Relaxed structures: Zn0.4375Mg0.5625S0.625Te0.375/MgS0.625Te0.375 on Zn0.4375Mg0.5625S0.625Te0.375(001)

Each layer is strained to the substrate's lattice, and an alloy is one quasirandom cell.

Bulk Zn0.4375Mg0.5625S0.625Te0.375, strained in its (001) plane (9 Mg, 10 S, 6 Te and 7 Zn atoms), relaxed in r2SCAN+rVV10:
32
Lattice="8.2222 0 0 0 8.2222 0 0 0 11.5286" pbc="T T T"
Mg 4.102 4.114 0.231
Zn 0.07 4.139 0.489
Zn 0.189 8.192 0.619
Zn 3.924 8.189 0.557
Te 6.169 4.158 2.008
S 2.096 8.149 2.008
Te 6.129 8.197 1.987
Te 2.111 4.144 2.076
Mg 2.225 1.825 3.53
Zn 2.181 6.327 3.501
Zn 5.984 6.19 3.646
Mg 5.998 2.06 3.752
S 4.039 6.23 4.987
Te 0.017 6.256 5.018
Te 0.075 2.006 5.201
S 4.032 2 5.176
Mg 3.879 4.164 6.388
Mg 4.108 8.169 6.573
Mg 0.17 4.197 6.782
Zn 0.001 8.178 6.78
S 2.029 8.139 7.99
S 6.193 8.208 7.977
Te 6.038 4.125 8.102
S 2.139 4.195 8.151
Mg 2.049 1.998 9.341
Zn 2.042 6.242 9.377
Mg 6.217 1.831 9.57
Mg 6.192 6.395 9.585
S 4.051 1.885 10.731
S 3.99 6.321 10.688
S 0.135 6.223 10.785
S 0.092 1.999 10.852

Bulk MgS0.625Te0.375, strained in its (001) plane (16 Mg, 10 S and 6 Te atoms), relaxed in r2SCAN+rVV10:
32
Lattice="8.2222 0 0 0 8.2222 0 0 0 12.1722" pbc="T T T"
Mg 0 0.172 0.934
Mg 0 3.939 0.884
Mg 4.11 4.106 1.146
Mg 4.112 0 1.151
S 1.985 0.046 2.377
S 6.238 0.046 2.376
S 1.978 4.039 2.404
S 6.243 4.039 2.403
Mg 1.878 6.172 3.654
Mg 6.342 6.172 3.654
Mg 2.037 2.008 3.839
Mg 6.182 2.008 3.838
S 4.11 1.977 5.192
S 8.221 1.98 5.223
S -0.001 6.238 5.213
Te 4.11 6.278 5.223
Mg 0 4.113 6.432
Mg 4.111 3.941 6.599
Mg 8.221 0.005 6.738
Mg 4.112 0.226 6.948
S 1.997 0.084 8.258
S 6.225 0.078 8.262
Te 6.221 4.045 8.276
Te 2.002 4.051 8.278
Mg 6.162 6.343 9.729
Mg 2.065 6.355 9.727
Mg 1.881 1.886 9.957
Mg 6.341 1.884 9.957
S 0 2.02 11.521
Te 4.111 2.039 11.53
Te 0.003 6.2 11.502
Te 4.112 6.18 11.53

A superlattice of the two layers (36 Mg, 30 S, 18 Te and 12 Zn atoms), relaxed in r2SCAN:
96
Lattice="8.2222 0 0 0 8.2222 0 0 0 35.5513" pbc="T T T"
Mg 4.113 3.915 0.373
Zn 0.026 4.135 0.444
Zn 3.976 0.084 0.501
Zn 0.128 8.197 0.515
S 2.083 8.184 1.911
Te 6.134 0.027 1.987
Te 2.045 4.132 2.088
Te 6.196 4.144 2.081
Mg 2.204 1.8 3.535
Zn 2.185 6.367 3.454
Zn 5.979 6.229 3.639
Mg 6.026 2.059 3.821
Te 0.027 6.293 5.009
S 4.028 6.253 4.979
S 4.02 2 5.178
Te 0.1 2.016 5.253
Mg 3.87 4.174 6.382
Mg 4.1 8.18 6.593
Mg 0.172 4.238 6.787
Zn 0.008 8.182 6.821
S 2.037 8.145 8.028
S 6.188 8.208 8.005
Te 6.037 4.13 8.107
S 2.138 4.202 8.165
Mg 2.031 2.005 9.379
Zn 2.051 6.242 9.417
Mg 6.196 1.837 9.598
Mg 6.201 6.39 9.614
S 4.001 6.337 10.724
S 4.038 1.891 10.772
S 0.141 6.232 10.831
S 0.08 1.994 10.895
Mg 4.094 4.131 11.778
Zn 0.078 4.139 12.068
Zn 0.2 8.194 12.228
Zn 3.92 8.193 12.153
Te 2.131 4.146 13.645
Te 6.158 4.183 13.554
S 2.11 8.146 13.648
Te 6.128 8.196 13.582
Mg 2.258 1.86 15.147
Zn 2.202 6.282 15.144
Zn 5.999 6.186 15.244
Mg 5.977 2.094 15.289
Te 0.016 6.191 16.644
S 4.08 6.19 16.642
Te 0.046 2.071 16.706
S 4.075 2.05 16.789
Mg 4.077 4.146 18.138
Mg 4.112 8.2 18.131
Mg 8.219 0.022 18.426
Mg 0.018 4.122 18.441
S 2.119 0.016 19.619
S 6.101 0.017 19.615
S 2.116 4.104 19.699
S 6.1 4.102 19.651
Mg 6.126 2.026 21.049
Mg 1.966 6.208 20.972
Mg 6.253 6.196 20.954
Mg 2.092 2.015 21.063
S 8.217 1.982 22.392
S 8.216 6.248 22.425
S 4.113 1.961 22.478
Te 4.116 6.277 22.616
Mg -0.001 4.108 23.646
Mg 4.11 3.904 23.892
Mg 8.219 0.021 23.975
Mg 4.111 0.245 24.26
S 1.978 0.072 25.526
S 6.242 0.07 25.524
Te 1.978 4.033 25.534
Te 6.243 4.031 25.532
Mg 2.067 6.336 26.995
Mg 6.151 6.335 26.99
Mg 1.873 1.872 27.215
Mg 6.351 1.869 27.209
Te 4.116 1.999 28.795
S 8.22 1.997 28.773
Te 4.112 6.173 28.815
Te 8.217 6.175 28.764
Mg 8.205 3.903 30.314
Mg 8.218 0.158 30.359
Mg 4.125 4.072 30.583
Mg 4.116 8.209 30.642
S 1.951 0.05 31.825
S 6.273 0.048 31.845
S 1.962 4.014 31.8
S 6.261 4.012 31.859
Mg 1.817 6.141 33.041
Mg 6.413 6.159 33.097
Mg 1.986 2.029 33.276
Mg 6.235 2 33.335
Te 4.093 6.216 34.496
S 4.081 1.927 34.564
S 0.033 6.176 34.714
S 0.031 2.036 34.778
